Relaxed point defects in Se2In3Te (P63cm)

Each is one defect in a periodic cell, named by the atoms that it adds and removes. Nearby atoms may have rearranged, and its site needn't be the most stable one. Unless it was free, the lattice is the bulk crystal's, which may come from another functional.

One interstitial In atom (In37Se24Te12, charge -1), relaxed in r2SCAN+rVV10:
73
Lattice="10.7163 6.187 0 0 12.3741 0 0 0 17.1625" pbc="T T T"
Se 8.317 6.291 0.084
Se 4.731 8.291 0.057
Se 8.307 10.399 0.12
In 2.314 12.306 1.046
In 5.94 14.547 0.992
In 2.18 4.29 1.096
In 9.482 16.469 1.078
In 5.907 6.215 1.237
In 2.31 8.286 1.212
In 9.518 8.366 1.336
In 5.925 10.366 1.272
In 9.255 12.712 1.383
In 7.133 14.045 3.496
In 2.266 12.082 3.788
Te 3.994 14.336 3.836
In 2.251 4.249 3.852
In 9.665 16.332 3.897
In 5.965 6.01 4.004
In 2.426 8.12 4.017
In 9.702 8.136 4.123
In 6.013 10.318 4.061
In 9.705 11.708 4.082
Se 3.619 6.075 5.228
Se 0.076 12.162 5.234
Te 0.008 8.004 5.41
Te 7.189 8.137 5.448
Se 7.278 12.192 5.368
Te 7.236 16.281 5.366
Te 3.576 10.264 5.497
Te 0.504 3.535 5.929
In 3.26 2.106 6.735
Se 5.944 6.221 8.612
Se 2.347 8.296 8.627
Se 5.931 10.355 8.637
Se 9.502 12.416 8.632
Se 5.887 14.498 8.632
Se 9.485 16.535 8.622
Se 9.493 8.287 8.679
Se 2.318 12.382 8.72
Se 2.382 4.211 8.836
In 4.732 8.275 9.837
In 1.124 2.091 9.939
In 4.809 4.21 9.95
In 8.303 6.212 9.874
In 1.125 6.314 9.923
In 1.1 10.287 9.895
In 8.305 10.374 9.873
In 4.75 12.403 9.878
In 8.292 14.487 9.85
In 4.713 8.255 12.624
In 8.272 14.471 12.645
In 1.12 2.084 12.706
In 4.734 4.263 12.708
In 1.212 6.272 12.69
In 8.353 6.269 12.655
In 1.104 10.396 12.666
In 8.274 10.438 12.657
In 4.798 12.444 12.655
Se 10.681 6.24 13.914
Se 3.545 6.274 13.925
Se 7.113 12.45 13.908
Te 3.549 2.127 14.121
Te 7.134 4.216 14.142
Te 7.103 8.329 14.117
Te 3.54 10.368 14.073
Te 10.674 10.388 14.138
Te 10.663 14.495 14.135
Se 8.281 14.601 16.78
Se 1.138 10.257 16.985
Se 4.608 4.263 17.11
Se 4.741 12.361 17.101
Se 1.123 2.092 17.161
Se 0.966 6.347 17.155

One interstitial In atom (In37Se24Te12, charge -3), relaxed in r2SCAN+rVV10:
73
Lattice="10.7163 6.187 0 0 12.3741 0 0 0 17.1625" pbc="T T T"
Se 1.246 2.154 0.008
Se 8.399 10.62 0.042
Se 4.687 4.233 0.076
Se 1.148 6.291 0.103
Se 4.783 8.338 0.067
In 9.536 16.666 1.019
In 9.537 8.525 1.125
In 2.563 12.455 1.087
In 6.083 14.536 1.066
In 5.995 6.269 1.215
In 6.017 10.457 1.195
In 2.294 4.236 1.336
In 2.382 8.327 1.27
In 9.443 12.886 1.44
In 9.472 15.429 3.508
In 9.646 8.214 3.849
In 2.617 12.283 3.835
In 6.286 14.158 3.855
In 6.059 5.983 3.975
In 6.053 10.286 3.979
In 2.419 3.969 4.127
In 2.448 8.07 4.057
In 9.81 11.755 4.089
Se 0.039 11.975 4.072
Se 3.7 6.032 5.212
Se 7.323 12.188 5.262
Te 7.236 8.131 5.377
Te 3.873 14.251 5.378
Te 7.411 16.312 5.355
Te 3.632 10.219 5.456
Te 0.12 7.907 5.611
Te 0.248 3.446 5.892
In 9.784 6.26 6.751
Se 1.704 12.379 8.043
Se 2.315 4.138 8.649
Se 5.862 6.217 8.593
Se 2.299 8.266 8.63
Se 5.802 10.399 8.665
Se 9.37 12.42 8.747
Se 5.847 14.467 8.663
Se 9.285 16.436 8.86
Se 9.232 8.451 8.983
In 1.093 1.984 9.721
In 1.085 10.408 9.72
In 4.699 4.148 9.85
In 4.699 8.309 9.823
In 1.089 6.2 9.85
In 4.206 12.473 9.858
In 8.127 6.226 9.969
In 7.988 10.575 10.106
In 8.054 14.35 10.066
In 1.318 1.953 12.488
In 1.296 10.476 12.494
In 5.336 12.462 12.523
In 4.722 4.238 12.625
In 1.268 6.229 12.618
In 4.734 8.283 12.61
In 8.36 6.282 12.714
In 8.276 14.416 12.834
In 8.301 10.554 12.854
Se 0.04 0.035 13.804
Se 3.578 6.267 13.883
Te 0.144 4.064 14.009
Te 0.11 8.377 14.012
Te 3.67 10.477 13.974
Te 3.66 14.428 14.014
Te 7.091 4.241 14.157
Te 7.109 8.35 14.154
Se 7.399 12.478 14.365
Se 8.315 14.68 16.815
Se 4.898 12.455 16.988
Se 8.348 6.415 17.102
Se 1.3 10.39 17.11

One interstitial In atom (In37Se24Te12, charge +2, atomic moments summing to 0.6 μB), relaxed in r2SCAN+rVV10:
73
Lattice="10.7163 6.187 0 0 12.3741 0 0 0 17.1625" pbc="T T T"
In 5.956 14.47 1.036
In 2.37 4.147 1.062
In 2.371 8.26 1.073
In 5.961 10.287 1.056
In 2.349 12.368 1.106
In 9.526 12.38 1.092
In 5.96 6.184 1.199
In 9.505 8.239 1.195
In 9.509 16.503 1.186
In 2.317 4.276 3.846
In 5.985 10.242 3.817
In 5.981 14.477 3.795
In 2.321 8.091 3.86
In 2.227 12.347 3.869
In 9.574 12.357 3.886
In 5.88 6.163 3.989
In 9.525 8.178 3.982
In 9.523 16.528 3.974
Se 7.111 12.371 4.979
Te 3.531 2.086 5.231
Se 3.53 6.18 5.202
Se 10.697 18.539 5.236
Te 3.545 10.272 5.29
Te 10.706 10.297 5.43
Te 10.703 14.417 5.431
Te 7.107 8.254 5.459
Te 7.113 16.45 5.453
In 5.009 12.381 6.931
Se 2.39 4.116 8.549
Se 5.96 6.187 8.586
Se 2.398 8.243 8.559
Se 9.546 8.253 8.583
Se 9.553 12.355 8.552
Se 9.56 16.485 8.603
Se 2.534 12.366 8.767
Se 5.942 14.364 8.81
Se 5.935 10.392 8.853
In 1.198 2.095 9.821
In 4.707 4.189 9.848
In 1.214 6.175 9.79
In 8.352 6.178 9.806
In 1.214 10.255 9.844
In 4.715 8.176 9.854
In 8.446 10.318 9.872
In 8.448 14.396 9.851
In 4.769 12.387 10.282
In 1.164 2.025 12.609
In 4.726 4.191 12.639
In 1.258 6.199 12.58
In 8.406 6.208 12.585
In 4.733 8.226 12.637
In 1.181 10.392 12.625
In 8.313 14.388 12.631
In 8.329 10.386 12.656
In 4.867 12.426 13.017
Se 0.004 0.019 13.855
Se 3.568 6.211 13.859
Te 7.155 4.143 14.041
Te 0.019 8.262 14.036
Se 7.268 12.386 14.014
Te 0.033 4.148 14.07
Te 7.151 8.259 14.054
Te 3.505 2.171 14.177
Te 3.544 10.273 14.16
Se 1.18 6.201 17.025
Se 1.15 2.059 17.109
Se 4.758 4.175 17.059
Se 8.327 6.181 17.13
Se 4.766 8.202 17.085
Se 1.145 10.315 17.08
Se 8.356 10.293 17.081
Se 4.747 12.368 17.088
Se 8.354 14.448 17.071

One interstitial In atom (In37Se24Te12, charge -2, atomic moments summing to 0.5 μB), relaxed in r2SCAN+rVV10:
73
Lattice="10.7163 6.187 0 0 12.3741 0 0 0 17.1625" pbc="T T T"
Se 8.381 10.65 0.029
Se 4.707 4.236 0.075
Se 1.165 6.295 0.109
Se 4.773 8.347 0.094
In 9.507 16.663 0.995
In 9.531 8.542 1.085
In 2.551 12.446 1.069
In 6.092 14.527 1.066
In 6.003 6.278 1.223
In 6.021 10.451 1.227
In 2.316 4.233 1.317
In 2.371 8.343 1.289
In 9.464 12.873 1.431
In 9.467 15.403 3.482
In 9.663 8.229 3.81
In 2.662 12.261 3.812
In 6.309 14.14 3.86
In 6.086 5.979 3.979
In 6.096 10.268 4.023
Se 0.06 11.976 3.993
In 2.469 3.994 4.102
In 2.465 8.074 4.073
In 9.828 11.769 4.103
Se 3.734 6.043 5.222
Se 7.353 12.186 5.29
Te 7.298 8.093 5.405
Te 3.884 14.259 5.354
Te 7.424 16.3 5.353
Te 3.657 10.212 5.472
Te 0.134 7.929 5.612
Te 0.306 3.442 5.858
In 10.147 6.329 6.715
Se 2.031 12.406 8.324
Se 2.317 4.143 8.643
Se 5.863 6.22 8.604
Se 2.298 8.283 8.634
Se 5.85 10.383 8.641
Se 5.868 14.472 8.627
Se 9.397 12.417 8.693
Se 9.335 16.489 8.786
Se 9.293 8.395 8.912
In 1.102 2.055 9.814
In 1.096 6.209 9.838
In 4.693 8.308 9.827
In 1.087 10.375 9.797
In 4.467 12.455 9.813
In 4.697 4.15 9.852
In 8.14 6.221 9.968
In 8.097 10.519 10.04
In 8.132 14.39 9.982
In 1.188 2.025 12.586
In 4.686 4.236 12.628
In 1.216 6.237 12.609
In 4.686 8.278 12.612
In 1.163 10.448 12.573
In 4.989 12.436 12.614
In 8.307 6.272 12.723
In 8.222 10.518 12.8
In 8.195 14.411 12.76
Se 10.687 6.238 13.859
Se 3.528 6.263 13.871
Te 3.547 10.407 14.043
Te 10.711 14.515 14.029
Te 3.565 2.096 14.066
Te 0.02 4.145 14.06
Te 7.053 8.344 14.149
Te 7.054 4.212 14.153
Se 7.174 12.464 14.198
Se 8.31 14.634 16.795
Se 4.902 12.444 17.003
Se 8.337 6.431 17.079
Se 1.281 10.384 17.104
Se 1.247 2.159 17.157

One interstitial Te atom (In36Se24Te13, charge +2), loosely relaxed in r2SCAN+rVV10:
73
Lattice="10.7163 6.187 0 0 12.3741 0 0 0 17.1625" pbc="T T T"
Se 8.193 6.135 0.031
Se 4.731 8.222 0.002
Se 1.162 10.29 0.103
In 2.177 4.107 0.261
In 9.472 8.229 1.018
In 9.481 12.423 0.99
In 2.37 8.17 1.222
In 5.935 10.317 1.152
In 2.351 12.443 1.161
In 5.848 14.431 1.236
In 9.463 16.499 1.24
In 5.832 6.202 1.322
Te 2.715 4.149 2.951
In 9.597 7.997 3.783
In 9.536 12.575 3.757
In 6.065 10.355 3.911
In 2.331 12.468 3.945
In 2.43 8.043 4.016
In 5.99 14.396 4.036
In 9.583 16.52 4.025
In 5.927 6.204 4.135
Te 0.487 4.109 4.668
Se 7.327 12.331 5.128
Te 3.607 10.303 5.281
Se 0.04 12.372 5.255
Te 7.341 8.34 5.413
Te 0.03 8.208 5.494
Te 7.178 16.478 5.521
Se 3.838 6.564 5.774
Te 3.82 14.021 5.836
In 2.878 4.214 6.298
Se 9.493 8.289 8.541
Se 5.883 10.332 8.545
Se 9.469 12.366 8.514
Se 5.934 6.212 8.595
Se 2.305 8.311 8.572
Se 2.308 12.356 8.58
Se 5.911 14.464 8.624
Se 9.485 16.516 8.572
Se 2.336 4.174 8.889
In 8.319 6.213 9.792
In 4.694 8.276 9.784
In 1.109 10.33 9.843
In 8.257 10.325 9.776
In 4.695 12.366 9.803
In 8.313 14.436 9.777
In 1.056 1.924 9.857
In 4.888 4.162 9.923
In 1.021 6.385 9.858
In 1.089 2.036 12.626
In 8.333 6.236 12.573
In 1.157 6.29 12.626
In 4.652 8.266 12.569
In 1.081 10.412 12.612
In 8.19 10.398 12.556
In 4.761 12.387 12.583
In 8.221 14.422 12.552
In 4.692 4.248 12.67
Se 3.487 6.256 13.841
Se 7.078 12.415 13.833
Se 10.632 6.225 13.861
Te 3.518 2.1 14.021
Te 7.119 4.166 14.046
Te 7.06 8.283 14.029
Te 10.627 10.369 13.983
Te 3.493 10.356 14.064
Te 10.589 14.518 14.061
Se 1.037 1.857 16.805
Se 1.08 6.375 16.823
Se 8.298 10.318 17.038
Se 4.799 4.144 17.061
Se 4.728 12.384 17.122
Se 8.211 14.505 17.13

One interstitial Te atom (In36Se24Te13, charge +4), loosely relaxed in r2SCAN+rVV10:
73
Lattice="10.7163 6.187 0 0 12.3741 0 0 0 17.1625" pbc="T T T"
Se 8.327 14.396 0.019
Se 1.11 6.183 0.056
In 2.379 3.991 0.547
In 5.8 14.438 0.53
In 5.956 6.248 1.029
In 2.342 12.313 0.986
In 9.513 8.248 1.071
In 5.95 10.344 1.126
In 2.399 8.231 1.247
In 9.483 16.522 1.2
In 9.42 12.279 1.257
Te 4.206 3.26 2.747
In 5.765 6.006 3.795
In 9.594 8.13 3.836
In 2.174 12.095 3.752
In 5.903 10.378 3.899
In 2.349 8.162 4.03
In 9.478 12.433 4.018
In 9.518 16.496 3.978
Te 7.105 8.172 5.157
Se 0.007 12.356 5.174
Te 3.497 14.367 5.186
Te 3.544 10.334 5.415
Se 3.731 6.422 5.486
Se 7.283 12.049 5.483
Te 10.684 14.446 5.52
Te 7.229 4.396 5.619
Te 10.367 10.249 5.582
In 2.28 4.424 6.084
In 6.218 14.279 6.055
Se 5.999 6.211 8.506
Se 9.508 8.195 8.505
Se 2.398 8.26 8.516
Se 5.971 10.247 8.493
Se 2.409 12.385 8.452
Se 9.559 12.355 8.541
Se 9.547 16.481 8.544
Se 2.405 4.128 8.726
Se 5.969 14.387 8.712
In 1.214 10.317 9.733
In 8.341 10.265 9.75
In 1.108 1.909 9.774
In 4.887 4.255 9.832
In 8.356 6.157 9.786
In 1.159 6.316 9.827
In 4.771 8.226 9.76
In 4.709 12.182 9.785
In 8.485 14.411 9.817
In 1.132 2.014 12.55
In 4.755 8.199 12.537
In 1.167 10.373 12.525
In 8.3 10.352 12.534
In 4.779 4.187 12.601
In 1.264 6.211 12.593
In 8.412 6.21 12.562
In 4.837 12.317 12.558
In 8.318 14.351 12.581
Se 3.591 6.19 13.8
Se 0.019 12.368 13.803
Se 7.146 12.353 13.807
Te 3.576 14.418 13.92
Te 0.002 4.14 13.984
Te 0.006 8.269 14.019
Te 7.143 8.256 14.016
Te 3.56 10.284 13.996
Te 7.199 16.485 14
Se 4.791 4.276 16.686
Se 1.105 1.909 16.866
Se 4.69 12.256 16.886
Se 8.347 6.163 17.055
Se 4.711 8.299 17.098
Se 1.122 10.189 17.113
Se 8.307 10.309 17.055

One interstitial Te atom (In36Se24Te13, charge -2), loosely relaxed in r2SCAN+rVV10:
73
Lattice="10.7163 6.187 0 0 12.3741 0 0 0 17.1625" pbc="T T T"
Se 1.319 6.255 0.122
In 6.053 10.425 1.044
In 9.477 8.394 1.059
In 9.57 12.444 1.114
In 5.956 14.359 1.063
In 9.502 16.544 1.145
In 2.404 4.033 1.154
In 5.915 6.216 1.194
In 2.431 8.499 1.214
In 0.959 12.463 1.588
Te 3.515 12.157 2.523
In 9.618 8.158 3.845
In 2.458 4.013 3.939
In 6.024 10.338 3.869
In 9.485 12.39 3.897
In 5.888 14.309 3.874
In 9.561 16.556 3.935
In 5.918 6.141 3.975
In 2.515 8.27 3.99
In 2.4 12.183 5.008
Se 3.552 6.115 5.138
Se 7.17 12.366 5.164
Te 0.013 4.115 5.349
Se 10.551 6.185 5.436
Te 7.233 8.179 5.396
Te 0.046 8.257 5.385
Te 7.149 16.425 5.389
Te 3.697 2.198 5.72
Te 3.907 9.932 5.826
Se 5.985 6.179 8.55
Se 9.58 12.367 8.543
Se 2.39 4.134 8.622
Se 2.397 8.234 8.615
Se 9.574 8.254 8.559
Se 6.039 10.306 8.638
Se 2.426 12.358 8.648
Se 6.018 14.418 8.615
Se 9.578 16.486 8.573
In 1.205 2.062 9.827
In 4.796 4.119 9.791
In 1.199 6.18 9.834
In 8.375 6.183 9.761
In 4.8 8.228 9.791
In 1.208 10.286 9.847
In 8.429 10.316 9.819
In 4.836 12.359 9.846
In 8.404 14.415 9.792
In 8.424 6.211 12.548
In 1.196 2.045 12.61
In 4.765 4.182 12.573
In 1.273 6.196 12.599
In 4.755 8.228 12.572
In 1.194 10.362 12.628
In 8.404 10.39 12.587
In 4.87 12.39 12.621
In 8.373 14.391 12.558
Se 0.018 0.019 13.834
Se 3.619 6.202 13.824
Se 7.213 12.391 13.817
Te 7.178 8.275 14.008
Te 7.192 16.513 14.005
Te 0.064 4.151 14.096
Te 0.027 8.24 14.067
Te 3.611 10.326 14.068
Te 3.609 14.456 14.058
Se 5.079 12.386 16.793
Se 1.126 2.209 16.946
Se 8.416 10.448 16.941
Se 1.081 10.241 16.964
Se 4.779 4.141 17.108
Se 8.261 6.238 17.105
Se 4.794 8.296 17.132
Se 8.365 14.479 17.077

One interstitial Te atom (In36Se24Te13, charge -4), relaxed in r2SCAN+rVV10:
73
Lattice="10.7163 6.187 0 0 12.3741 0 0 0 17.1625" pbc="T T T"
Se 8.251 6.28 0.021
Se 8.324 14.564 0.007
Se 1.286 6.317 0.148
In 6.062 10.457 0.988
In 9.286 8.653 1.073
In 9.516 12.45 1.076
In 5.886 14.379 1.09
In 2.329 4.072 1.171
In 5.869 6.231 1.19
In 2.399 8.615 1.255
In 9.444 16.611 1.279
In 0.95 12.621 1.677
Te 3.441 11.953 2.585
In 9.818 7.819 3.73
In 6.093 10.181 3.796
In 5.873 5.994 3.936
In 9.46 12.189 3.858
In 5.84 14.186 3.891
In 2.436 3.894 3.953
In 2.5 8.159 4.003
In 9.584 16.427 4.076
Se 3.532 5.997 5.139
Se 7.151 12.236 5.139
Te 7.311 8.023 5.199
In 2.46 11.998 5.162
Te 10.688 10.093 5.305
Te 0.03 8.041 5.396
Te 7.104 16.31 5.403
Se 10.619 18.343 5.631
Te 4.025 9.727 5.803
Te 3.688 14.475 5.761
Se 9.16 8.229 8.148
Se 2.403 4.234 8.523
Se 9.549 12.37 8.549
Se 5.868 6.195 8.637
Se 2.337 8.331 8.628
Se 2.294 12.484 8.62
Se 9.521 16.491 8.585
Se 5.868 10.471 8.733
Se 5.944 14.488 8.711
In 8.319 6.268 9.675
In 8.365 10.225 9.683
In 0.746 2.316 9.816
In 1.21 6.201 9.791
In 4.738 8.314 9.795
In 1.173 10.421 9.831
In 8.373 14.42 9.811
In 4.641 4.14 9.902
In 4.592 12.528 9.957
In 1.862 1.866 12.44
In 8.628 10.314 12.441
In 8.622 6.32 12.457
In 1.364 6.221 12.563
In 4.808 8.302 12.572
In 1.233 10.47 12.62
In 8.462 14.424 12.572
In 4.815 4.198 12.695
In 4.944 12.557 12.719
Se 7.415 12.315 13.699
Se 0.134 0.133 13.82
Te 0.314 4.016 13.889
Se 3.676 6.29 13.856
Te 7.273 8.319 13.941
Te 7.352 16.616 13.94
Te 0.133 8.282 14.047
Te 3.66 10.403 14.059
Te 4.037 14.546 14.47
Se 8.353 10.6 16.727
Se 5.011 12.431 16.817
Se 1.017 2.216 17.012
Se 4.715 4.168 17.139
Se 4.747 8.318 17.141
Se 0.994 10.402 17.073

One interstitial Te atom (In36Se24Te13, charge +1, atomic moments summing to 0.6 μB), loosely relaxed in r2SCAN+rVV10:
73
Lattice="10.7163 6.187 0 0 12.3741 0 0 0 17.1625" pbc="T T T"
Se 1.143 10.202 0.041
Se 8.234 6.13 0.066
Se 8.263 14.381 0.06
In 2.288 4.013 0.408
In 9.531 8.223 1.118
In 5.902 10.261 1.12
In 2.318 12.354 1.119
In 5.812 6.123 1.219
In 2.355 8.126 1.217
In 9.502 12.281 1.159
In 5.819 14.405 1.181
In 9.469 16.452 1.242
Te 2.096 3.413 3.059
In 9.713 8.253 3.911
In 5.967 10.282 3.893
In 9.548 12.319 3.948
In 2.31 12.473 3.928
In 5.792 6.069 4.014
In 2.357 8.051 4.018
In 5.864 14.408 3.98
In 9.557 16.551 4.011
Se 7.14 12.328 5.056
Se 0.018 0.029 5.228
Te 7.193 8.171 5.264
Te 3.537 10.272 5.292
Te 10.671 14.41 5.473
Te 7.128 16.443 5.463
Se 3.712 6.421 5.645
In 2.459 4.177 5.834
Te 10.335 10.332 5.827
Te 3.771 14.052 5.875
Se 6.003 6.282 8.534
Se 2.38 8.364 8.544
Se 5.985 10.414 8.501
Se 9.518 8.321 8.612
Se 2.39 12.431 8.611
Se 9.528 12.482 8.596
Se 5.99 14.534 8.603
Se 9.541 16.587 8.559
Se 2.407 4.233 8.716
In 4.788 8.353 9.717
In 1.161 2.072 9.82
In 4.888 4.245 9.83
In 8.348 6.248 9.808
In 1.164 6.381 9.83
In 1.178 10.38 9.812
In 8.325 10.411 9.794
In 4.804 12.439 9.78
In 8.366 14.554 9.818
In 4.756 8.319 12.508
In 1.159 2.106 12.585
In 4.784 4.305 12.609
In 1.258 6.326 12.605
In 8.393 6.283 12.578
In 1.164 10.446 12.585
In 8.277 10.483 12.574
In 4.859 12.464 12.56
In 8.314 14.502 12.594
Se 0.003 0.089 13.811
Se 3.595 6.321 13.807
Se 7.153 12.491 13.858
Te 3.589 2.165 13.986
Te 0 4.235 13.995
Te 7.135 8.352 14.02
Te 3.591 10.406 14.006
Te 7.188 4.234 14.077
Te 10.707 14.555 14.073
Se 1.042 1.818 16.779
Se 4.824 4.084 16.926
Se 1.089 6.236 16.94
Se 4.694 8.177 17.109
Se 8.296 10.267 17.072
Se 4.71 12.338 17.082

One interstitial Te atom (In36Se24Te13, charge +3, atomic moments summing to 0.7 μB), relaxed in r2SCAN+rVV10:
73
Lattice="10.7163 6.187 0 0 12.3741 0 0 0 17.1625" pbc="T T T"
Se 1.141 6.166 0.067
Se 8.257 14.436 0.068
In 2.509 4.022 0.633
In 5.715 14.595 0.634
In 5.938 6.234 0.937
In 9.565 8.302 1.043
In 2.361 12.378 0.989
In 5.963 10.428 1.104
In 2.4 8.244 1.224
In 9.435 12.322 1.25
In 9.484 16.547 1.179
Te 4.086 3.099 2.837
In 5.678 5.841 3.689
In 9.583 8.142 3.805
In 2.266 12.251 3.768
In 5.929 10.376 3.876
In 9.545 16.495 3.949
In 2.353 8.151 4.004
In 9.476 12.437 4.021
Te 7.067 8.094 5.049
Se 0.008 12.361 5.117
Se 3.735 6.388 5.448
Te 3.554 10.314 5.363
Se 7.276 12.052 5.477
Te 10.696 14.454 5.513
Te 7.222 4.368 5.562
Te 10.386 10.242 5.566
Te 3.341 14.077 5.852
In 2.362 4.309 5.981
In 6.117 14.268 5.978
Se 5.992 6.208 8.498
Se 9.512 8.193 8.477
Se 2.383 8.252 8.526
Se 5.973 10.246 8.458
Se 9.55 12.346 8.521
Se 2.386 12.318 8.589
Se 9.549 16.465 8.558
Se 2.378 4.162 8.715
Se 6.016 14.381 8.713
In 4.769 8.231 9.739
In 8.336 10.257 9.723
In 1.098 1.949 9.778
In 4.865 4.228 9.8
In 8.354 6.158 9.764
In 1.138 6.308 9.828
In 1.181 10.252 9.812
In 4.764 12.182 9.796
In 8.496 14.391 9.829
In 8.415 6.214 12.54
In 4.75 8.209 12.516
In 8.305 10.339 12.516
In 1.135 2.019 12.551
In 4.78 4.193 12.57
In 1.242 6.215 12.596
In 1.154 10.35 12.596
In 4.858 12.321 12.565
In 8.349 14.337 12.594
Se 0.008 0.006 13.808
Se 3.587 6.198 13.768
Se 7.163 12.338 13.814
Te 3.584 14.428 13.909
Te 7.137 8.249 14.005
Te 3.579 10.287 14.009
Te 10.714 10.318 13.993
Te 7.208 16.488 13.971
Te 0.007 8.25 14.091
Se 4.801 4.348 16.516
Se 1.158 1.987 16.857
Se 4.712 12.356 16.895
Se 8.374 6.206 17.043
Se 8.326 10.356 17.036
Se 4.725 8.357 17.099
Se 1.143 10.233 17.122

One interstitial Te atom (In36Se24Te13, charge -1, atomic moments summing to 0.6 μB), loosely relaxed in r2SCAN+rVV10:
73
Lattice="10.7163 6.187 0 0 12.3741 0 0 0 17.1625" pbc="T T T"
Se 1.293 6.248 0.114
In 9.507 8.321 1.111
In 5.996 10.427 1.079
In 1.221 12.452 1.132
In 5.915 14.342 1.076
In 2.424 4.07 1.176
In 5.908 6.217 1.185
In 2.431 8.457 1.228
In 9.564 12.429 1.158
In 9.486 16.537 1.156
Te 3.404 12.091 2.622
In 9.63 8.194 3.912
In 6.04 10.33 3.904
In 9.482 12.406 3.934
In 5.894 14.306 3.882
In 9.61 16.583 3.945
In 2.448 4.015 3.962
In 5.92 6.14 3.96
In 2.509 8.277 4.007
Se 3.562 6.119 5.13
In 2.391 12.206 5.153
Se 7.164 12.368 5.188
Te 7.178 16.428 5.349
Te 0.019 4.142 5.391
Te 7.222 8.181 5.398
Te 0.049 8.277 5.399
Se 10.543 6.209 5.453
Te 3.72 2.223 5.733
Te 3.909 9.934 5.837
Se 5.988 6.18 8.545
Se 9.578 12.37 8.54
Se 2.396 4.133 8.613
Se 2.4 8.235 8.611
Se 9.57 8.253 8.561
Se 6.038 10.304 8.628
Se 2.426 12.361 8.636
Se 6.019 14.423 8.604
Se 9.574 16.491 8.573
In 1.205 2.065 9.816
In 4.8 4.121 9.786
In 1.202 6.178 9.818
In 8.372 6.184 9.768
In 4.803 8.226 9.789
In 1.207 10.286 9.837
In 8.424 10.318 9.809
In 4.842 12.36 9.834
In 8.399 14.417 9.784
In 8.354 14.399 12.549
In 1.193 2.042 12.598
In 4.771 4.193 12.569
In 1.292 6.197 12.578
In 8.423 6.217 12.557
In 4.761 8.223 12.572
In 1.194 10.368 12.616
In 8.377 10.39 12.575
In 4.871 12.39 12.612
Se 0.022 0.021 13.833
Se 3.618 6.203 13.828
Se 7.212 12.395 13.816
Te 3.609 2.086 14.037
Te 0.023 8.234 14.031
Te 7.176 8.28 14.019
Te 7.192 16.515 14.012
Te 0.048 4.162 14.057
Te 3.61 10.326 14.053
Se 5.037 12.372 16.809
Se 1.107 2.287 16.868
Se 1.046 10.181 16.907
Se 4.777 4.136 17.108
Se 8.276 6.228 17.109
Se 4.778 8.299 17.132
Se 8.408 10.385 17.058
Se 8.35 14.473 17.134

One interstitial Se atom (In36Se25Te12, charge +2), loosely relaxed in r2SCAN+rVV10:
73
Lattice="10.7163 6.187 0 0 12.3741 0 0 0 17.1625" pbc="T T T"
In 9.583 8.097 0.603
In 9.568 16.435 1.005
In 2.399 4.107 1.118
In 2.444 12.338 1.057
In 5.981 6.183 1.171
In 2.405 8.231 1.157
In 5.96 10.269 1.189
In 9.6 12.312 1.207
In 5.995 14.384 1.182
Se 0.052 1.786 2.964
In 2.551 12.285 3.842
In 9.377 16.405 3.767
In 2.355 4.052 3.902
In 5.967 6.14 3.944
In 2.432 8.162 3.933
In 5.991 10.397 3.974
In 9.459 12.356 3.993
In 5.976 14.357 3.973
Se 10.537 6.389 4.712
Se 3.596 6.109 5.093
Se 7.154 12.369 5.267
Te 3.544 14.378 5.423
Te 10.71 14.531 5.362
Te 3.553 10.256 5.47
Te 7.156 16.468 5.456
Te 0.214 4.487 5.738
Te 6.769 8.263 5.663
In 9.453 8.397 6.138
Se 2.357 8.204 8.537
Se 2.352 12.327 8.518
Se 5.928 14.412 8.532
Se 2.398 4.073 8.592
Se 5.94 6.122 8.568
Se 5.929 10.286 8.565
Se 9.49 12.366 8.575
Se 9.517 16.466 8.555
Se 9.526 8.205 8.805
In 4.765 4.067 9.814
In 1.174 6.147 9.78
In 4.73 8.193 9.764
In 1.18 10.261 9.785
In 4.735 12.354 9.758
In 8.287 14.413 9.778
In 1.343 2 9.856
In 8.25 6.011 9.864
In 8.238 10.406 9.854
In 4.698 8.175 12.543
In 4.808 12.358 12.541
In 1.175 1.986 12.624
In 4.731 4.167 12.587
In 1.248 6.187 12.558
In 8.387 6.163 12.634
In 1.159 10.333 12.568
In 8.287 10.357 12.622
In 8.285 14.372 12.555
Se 3.558 6.172 13.827
Se 0.005 12.344 13.839
Se 7.118 12.373 13.822
Te -0.001 4.119 14.012
Te 7.103 8.236 14.017
Te 3.575 10.297 14.012
Te 3.599 14.413 14.036
Te 10.69 14.417 14.016
Te 7.135 16.462 14.046
Se 1.353 2.032 16.895
Se 8.276 6.04 16.936
Se 1.232 10.274 17.034
Se 1.214 6.165 17.092
Se 4.79 8.221 17.116
Se 8.344 10.292 17.116
Se 4.865 12.325 17.068
Se 8.362 14.319 17.111
Se 4.814 4.096 17.156
